Relaxed structures from a DFT study of the reaction SiH3* → SiH2* + H* (decomposition of an adsorbed fragment; the group's H moves to a surface C atom that is two bonds from its site) at two neighbouring top atoms (C-SiH3 and bare C) on otherwise H-covered 4H-SiC(000-1)

They can include metastable forms and reference structures, such as a clean host or a free molecule. Learned potentials proposed many of the starting structures, and made any amorphous part.

A slab (C48H25Si49, net moment 1 μB), relaxed in r2SCAN+rVV10 with the first 36 atoms held:
122
Lattice="10.6518 0 0 -5.3259 9.2247 0 0 0 25" pbc="T T F"
H 3.551 0 6
H 8.877 0 6
H 0.888 1.538 6
H 6.213 1.538 6
H -1.775 3.075 6
H 3.551 3.075 6
H 0.888 4.612 6
H 6.213 4.612 6
H -1.775 6.15 6
H 3.551 6.15 6
H -4.438 7.687 6
H 0.888 7.687 6
Si 3.551 0 7.49
Si 8.877 0 7.49
Si 0.888 1.538 7.49
Si 6.213 1.538 7.49
Si -1.775 3.075 7.49
Si 3.551 3.075 7.49
Si 0.888 4.612 7.49
Si 6.213 4.612 7.49
Si -1.775 6.15 7.49
Si 3.551 6.15 7.49
Si -4.438 7.687 7.49
Si 0.888 7.687 7.49
C 0 0 8.117
C 5.326 0 8.117
C 2.663 1.538 8.117
C 7.989 1.538 8.117
C 0 3.075 8.117
C 5.326 3.075 8.117
C -2.663 4.612 8.117
C 2.663 4.612 8.117
C 0 6.15 8.117
C 5.326 6.15 8.117
C -2.663 7.687 8.117
C 2.663 7.687 8.117
Si 0 0 10.007
Si 5.325 0 10.008
Si 2.664 1.537 10.008
Si 7.989 1.537 10.007
Si 0 3.075 10.007
Si 5.326 3.075 10.008
Si -2.664 4.612 10.007
Si 2.663 4.613 10.007
Si 0 6.149 10.007
Si 5.326 6.149 10.007
Si -2.662 7.688 10.008
Si 2.664 7.687 10.007
C 3.551 0.001 10.645
C 8.877 0 10.641
C 0.888 1.539 10.642
C 6.214 1.537 10.641
C -1.775 3.075 10.64
C 3.551 3.076 10.643
C 0.888 4.612 10.643
C 6.212 4.612 10.643
C -1.775 6.149 10.64
C 3.551 6.149 10.643
C -4.439 7.687 10.64
C 0.888 7.687 10.64
Si 3.55 0 12.534
Si 8.876 0 12.524
Si 0.885 1.539 12.525
Si 6.217 1.539 12.524
Si -1.775 3.075 12.523
Si 3.55 3.079 12.527
Si 0.888 4.613 12.527
Si 6.213 4.612 12.527
Si -1.776 6.147 12.522
Si 3.55 6.149 12.528
Si 0.891 7.686 12.522
Si 6.21 7.685 12.522
C 1.767 -0.001 13.147
C -0.884 7.681 13.147
C 7.101 0 13.153
C 4.442 1.546 13.151
C 9.762 1.538 13.153
C 1.777 3.075 13.162
C 7.103 3.076 13.154
C -0.888 4.611 13.153
C 4.437 4.612 13.164
C 1.776 6.15 13.155
C -3.551 6.151 13.153
C 4.437 7.687 13.155
Si 7.101 0 15.043
Si 9.761 1.538 15.043
Si 7.105 3.077 15.044
Si -0.887 4.611 15.043
Si -3.55 6.151 15.044
Si 1.775 6.151 15.046
Si 4.436 7.686 15.045
Si 4.446 1.551 15.054
Si 1.775 3.074 15.055
Si 4.438 4.613 15.059
Si -0.881 7.677 15.05
Si -3.567 9.223 15.051
C 3.549 0.003 15.487
C 8.876 0 15.64
C 0.883 1.538 15.645
C 6.22 1.541 15.643
C -1.774 3.075 15.642
C 0.887 4.615 15.64
C 6.216 4.612 15.641
C -1.777 6.146 15.644
C 3.548 6.15 15.645
C 0.891 7.688 15.646
C 6.209 7.683 15.646
C 3.549 3.076 15.701
H 8.876 0.001 16.741
H 0.866 1.535 16.744
H 6.232 1.532 16.742
H -1.773 3.075 16.742
H 0.874 4.62 16.74
H 6.23 4.62 16.741
H -1.778 6.143 16.745
H 3.549 6.164 16.745
H 0.894 7.69 16.746
H 6.208 7.679 16.746
Si 3.547 3.03 17.565
H 4.166 1.786 18.099
H 2.173 3.095 18.134
H 4.295 4.172 18.162
